Relaxed crystal structures

Y2Ni17 (R-3m), relaxed in PBE:
{"group": "R-3m", "cell": {"a": 8.298, "c": 12.069}, "sites": [["Y", "6c", 0, 0, 0.34], ["Ni", "6c", 0, 0, 0.099], ["Ni", "9d", 0.5, 0, 0.5], ["Ni", "18f", 0.293, 0, 0], ["Ni", "18h", 0.5002, 0.4998, 0.1544]]}

YNi5 (F-43m), relaxed in PBE:
{"group": "F-43m", "cell": {"a": 6.858}, "sites": [["Y", "4a", 0, 0, 0], ["Ni", "4c", 0.25, 0.25, 0.25], ["Ni", "16e", 0.6237, 0.6237, 0.6237]]}

YNi5 (F-43m), no spin, relaxed in PBE:
{"group": "F-43m", "cell": {"a": 6.848}, "sites": [["Y", "4a", 0, 0, 0], ["Ni", "4c", 0.25, 0.25, 0.25], ["Ni", "16e", 0.6237, 0.6237, 0.6237]]}

Y3Ni (Pnma), relaxed in PBE:
{"group": "Pnma", "cell": {"a": 6.88, "b": 9.65, "c": 6.368}, "sites": [["Y", "4c", 0.0343, 0.25, 0.8589], ["Y", "8d", 0.1779, 0.0671, 0.3205], ["Ni", "4c", 0.8907, 0.25, 0.4477]]}

YNi8 (I4/mmm), relaxed in PBE:
{"group": "I4/mmm", "cell": {"a": 7.817, "c": 3.68}, "sites": [["Y", "2a", 0, 0, 0], ["Ni", "8h", 0.3189, 0.3189, 0], ["Ni", "8i", 0.3443, 0, 0]]}

Y2Ni17 (C2/m), relaxed in PBE:
{"group": "C2/m", "cell": {"a": 11.59, "b": 4.748, "c": 9.284, "beta": 109.5}, "sites": [["Y", "4i", 0.346, 0, 0.3314], ["Ni", "4i", 0.0984, 0, 0.096], ["Ni", "4i", 0.089, 0, 0.8136], ["Ni", "4i", 0.4536, 0, 0.0978], ["Ni", "4i", 0.7786, 0, 0.4521], ["Ni", "4i", 0.6814, 0, 0.1764], ["Ni", "2c", 0, 0, 0.5], ["Ni", "4e", 0.25, 0.25, 0], ["Ni", "8j", 0.0889, 0.2511, 0.3333]]}
